Relaxed structures: Fddd TiGe2(010) on F-43m BN(111)B

1 cell of TiGe2(010) on 4 of BN(111)B, with [10-1] along [10-1]; the film is strained by +1.8% and +1.2% in the plane and −0.4% along its normal. The learned potential PET-MAD placed the film on the substrate, for up to three pairs of terminations. DFT then relaxed up to 6 Å on each side of the interface, with the rest of the substrate held and the rest of the film rigid, and the same atoms of each slab alone.

The interface (36 B, 12 Ge, 36 N and 6 Ti atoms), relaxed in r2SCAN+rVV10:
90
Lattice="5.1061 0 0 -2.5531 4.422 0 0 0 44.8" pbc="T T F"
B 0 0.06 7.242
B -1.224 2.182 7.241
B 1.224 2.182 7.24
N 1.231 0.765 7.426
N 3.876 0.764 7.429
N 0 2.897 7.427
N 2.553 2.948 7.378
B 1.286 0.733 8.992
B 3.82 0.733 8.992
B 0 2.959 8.993
B 2.553 2.949 9.087
N 2.552 1.474 9.528
N -1.277 3.686 9.528
N 1.275 3.685 9.528
N -0.001 1.474 9.554
B 0 1.474 11.101
B 2.553 1.474 11.101
B -1.276 3.685 11.101
B 1.276 3.685 11.101
N 0 0 11.622
N 2.553 0 11.622
N -1.277 2.211 11.622
N 1.276 2.211 11.622
B 0 0 13.185
B 2.553 0 13.185
B -1.277 2.211 13.185
B 1.276 2.211 13.185
N 1.277 0.737 13.707
N 3.83 0.737 13.707
N 0 2.948 13.707
N 2.553 2.948 13.707
B 1.277 0.737 15.27
B 3.83 0.737 15.27
B 0 2.948 15.27
B 2.553 2.948 15.27
N 0 1.474 15.791
N 2.553 1.474 15.791
N -1.276 3.685 15.791
N 1.276 3.685 15.791
B 0 1.474 17.355
B 2.553 1.474 17.355
B -1.276 3.685 17.355
B 1.276 3.685 17.355
N 0 0 17.876
N 2.553 0 17.876
N -1.277 2.211 17.876
N 1.276 2.211 17.876
B 0 0 19.439
B 2.553 0 19.439
B -1.277 2.211 19.439
B 1.276 2.211 19.439
N 1.277 0.737 19.96
N 3.83 0.737 19.96
N 0 2.948 19.96
N 2.553 2.948 19.96
B 1.279 0.738 21.523
B 3.832 0.74 21.527
B 0.002 2.954 21.523
B 2.555 2.95 21.53
N 0.009 1.484 22.042
N 2.551 1.474 22.044
N -1.272 3.688 22.038
N 1.276 3.688 22.044
B 2.558 1.445 23.619
B 0.005 1.483 23.614
B -1.253 3.702 23.619
B 1.259 3.716 23.619
N 0.008 0.02 24.076
N -1.271 2.205 24.078
N 1.284 2.226 24.159
N -0.001 4.42 24.158
B 1.483 2.377 25.67
Ge 3.599 2.166 26.011
Ge 2.482 4.359 26.032
Ti -0.04 4.253 26.52
Ge 1.089 1.895 27.819
Ti 3.654 1.589 28.685
Ge -0.297 3.873 29.218
Ge 2.254 3.785 29.917
Ti 0.971 1.591 30.644
Ge 3.526 1.588 31.426
Ge -0.303 3.797 32.163
Ti 2.25 3.798 32.897
Ge 0.971 1.588 33.613
Ge 3.523 1.585 34.229
Ti -0.306 3.796 34.909
Ge 2.251 3.793 35.859
Ge 0.979 1.58 36.476
Ti 3.534 1.588 36.932
Ge -0.283 3.789 37.63

The strained slab of Fddd TiGe2(010) alone (12 Ge and 6 Ti atoms), relaxed in r2SCAN+rVV10:
18
Lattice="5.1061 0 0 -2.5531 4.422 0 0 0 25.6" pbc="T T F"
Ge 3.545 1.856 6.894
Ti -0.151 4.016 7.611
Ge 2.405 4.126 8.034
Ge 1.194 1.866 8.707
Ti 3.73 1.837 9.651
Ge -0.119 4.057 10.328
Ge 2.445 4.062 10.979
Ti 1.176 1.851 11.62
Ge 3.726 1.851 12.434
Ge -0.104 4.06 13.171
Ti 2.45 4.061 13.905
Ge 1.171 1.851 14.621
Ge 3.723 1.848 15.237
Ti -0.106 4.059 15.917
Ge 2.451 4.056 16.866
Ge 1.179 1.843 17.484
Ti 3.734 1.851 17.94
Ge -0.083 4.052 18.638

The interface (36 B, 12 Ge, 36 N and 6 Ti atoms), relaxed in r2SCAN+rVV10:
90
Lattice="5.1061 0 0 -2.5531 4.422 0 0 0 44.8" pbc="T T F"
N 2.557 1.48 6.739
B 1.48 0.859 7.818
B 3.628 0.861 7.822
B 2.558 2.717 7.817
B 0.003 2.95 8.067
N 0.002 1.498 8.205
N -1.256 3.677 8.205
N 1.262 3.677 8.202
N 2.554 1.48 8.732
B 0.001 1.476 9.971
B -1.269 3.688 9.971
B 1.279 3.686 9.968
B 2.555 1.478 10.132
N 0.002 0 10.438
N -1.256 2.224 10.527
N 1.258 2.223 10.524
N 0.006 4.404 10.524
B 0 0 12.083
B 2.553 0 12.083
B -1.277 2.211 12.083
B 1.276 2.211 12.083
N 1.277 0.737 12.604
N 3.83 0.737 12.604
N 0 2.948 12.604
N 2.553 2.948 12.604
B 1.277 0.737 14.167
B 3.83 0.737 14.167
B 0 2.948 14.167
B 2.553 2.948 14.167
N 0 1.474 14.688
N 2.553 1.474 14.688
N -1.276 3.685 14.688
N 1.276 3.685 14.688
B 0 1.474 16.252
B 2.553 1.474 16.252
B -1.276 3.685 16.252
B 1.276 3.685 16.252
N 0 0 16.773
N 2.553 0 16.773
N -1.277 2.211 16.773
N 1.276 2.211 16.773
B 0 0 18.336
B 2.553 0 18.336
B -1.277 2.211 18.336
B 1.276 2.211 18.336
N 1.277 0.737 18.857
N 3.83 0.737 18.857
N 0 2.948 18.857
N 2.553 2.948 18.857
B 1.277 0.737 20.421
B 3.83 0.737 20.421
B 0 2.948 20.421
B 2.553 2.948 20.421
N 0 1.474 20.942
N 2.553 1.474 20.942
N -1.276 3.685 20.942
N 1.276 3.685 20.942
B 0 1.463 22.516
B 2.555 1.476 22.492
B -1.286 3.69 22.512
B 1.287 3.69 22.514
N -1.267 2.218 23.023
N 1.267 2.217 23.028
N -2.553 4.421 23.038
N 0.001 4.41 23.017
B 2.555 0.144 24.54
B 1.408 2.136 24.561
B 3.717 2.15 24.558
B 2.553 4.418 24.696
N 1.303 0.749 25.099
N 3.808 0.748 25.095
N 2.547 2.923 25.117
Ge -0.225 3.126 26.683
Ti 2.695 1.354 26.945
Ge 0.186 1.08 27.968
Ge 1.479 3.408 28.567
Ti -1.107 3.522 29.318
Ge 2.779 1.279 29.963
Ge 0.212 1.301 30.745
Ti 1.478 3.509 31.379
Ge -1.08 3.506 32.149
Ge 2.75 1.292 32.886
Ti 0.198 1.294 33.619
Ge 1.471 3.505 34.336
Ge -1.083 3.502 34.952
Ti 2.748 1.292 35.632
Ge 0.198 1.288 36.581
Ge 1.479 3.497 37.199
Ti -1.072 3.505 37.655
Ge 2.77 1.284 38.353
